Relaxed surfaces of TeO2 (P41212)

Miller indices refer to the conventional cell with roughly a = 4.6 Å, c = 10.2 Å. A slab's termination, or an adsorbate's site, needn't be the most stable one. Unless it was free, the lattice is the bulk crystal's, which may come from another functional.

A (100) slab (24 O and 12 Te atoms), relaxed in r2SCAN:
36
Lattice="4.5325 0 0 0 10.2241 0 0 0 27.901" pbc="T T F"
O 4.228 2.541 7.497
O 2.081 1.053 8.144
Te 0.308 0.522 8.152
Te 3.093 2.859 8.95
O 0.616 9.325 9.464
O 4.337 4.331 9.557
O 4.173 1.462 9.764
Te 1.702 7.726 10.029
O 4.523 6.935 10.217
O 2.287 5.892 10.996
Te 4.04 5.218 11.222
O 2.957 3.366 11.565
O 1.802 8.501 11.736
O 2.092 0.896 12.125
Te 0.509 10.116 12.291
Te 2.725 2.525 13.243
O 4.361 1.603 13.379
O 3.777 4.268 13.888
O 0.755 9.38 14.013
O 0.172 6.715 14.522
Te 1.808 7.637 14.658
Te 4.023 5.004 15.61
O 2.44 6.008 15.776
O 2.731 3.389 16.165
O 1.575 8.478 16.336
Te 0.492 0.105 16.679
O 2.246 0.779 16.905
O 0.009 1.823 17.684
Te 2.83 2.613 17.872
O 0.36 6.574 18.137
O 0.195 9.443 18.344
O 3.916 4.213 18.437
Te 1.439 7.971 18.951
Te 4.225 5.634 19.749
O 2.451 6.165 19.757
O 0.305 7.653 20.404

A (101) slab (24 O and 12 Te atoms), relaxed in r2SCAN with the first 14 atoms held:
36
Lattice="4.5325 0 0 0 11.1837 0 0 0 26.3571" pbc="T T F"
O 1.651 5.912 10.94
O 3.917 1.18 11.274
Te 0.587 7.272 12.161
O 2.288 8.008 12.518
O 4.511 3.258 12.892
O 2.881 10.603 12.972
Te 3.946 1.237 13.16
Te 1.679 4.017 13.197
O 0.615 5.835 13.385
O 2.244 1.996 13.466
O 0.022 8.43 13.839
Te 2.853 9.166 14.196
O 1.651 4.075 15.084
O 3.917 10.526 15.417
O 2.691 3.626 7.353
Te 0.459 9.201 8.21
Te 3.772 2.939 8.638
O 2.279 9.606 8.602
O 0.189 4.789 8.804
O 2.553 1.16 8.876
O 0.361 7.569 8.974
Te 1.912 5.412 9.14
O 4.513 10.33 9.736
O 2.602 3.748 9.969
Te 2.749 11.04 10.175
Te 0.483 5.398 16.183
O 0.336 1.506 16.389
O 2.247 6.108 16.621
Te 4.178 11.026 17.218
O 2.627 8.869 17.383
O 0.287 4.095 17.482
O 2.455 0.465 17.553
Te 1.506 2.316 17.719
O 0.013 6.832 17.755
Te 2.725 7.237 18.148
O 0.425 1.629 19.004
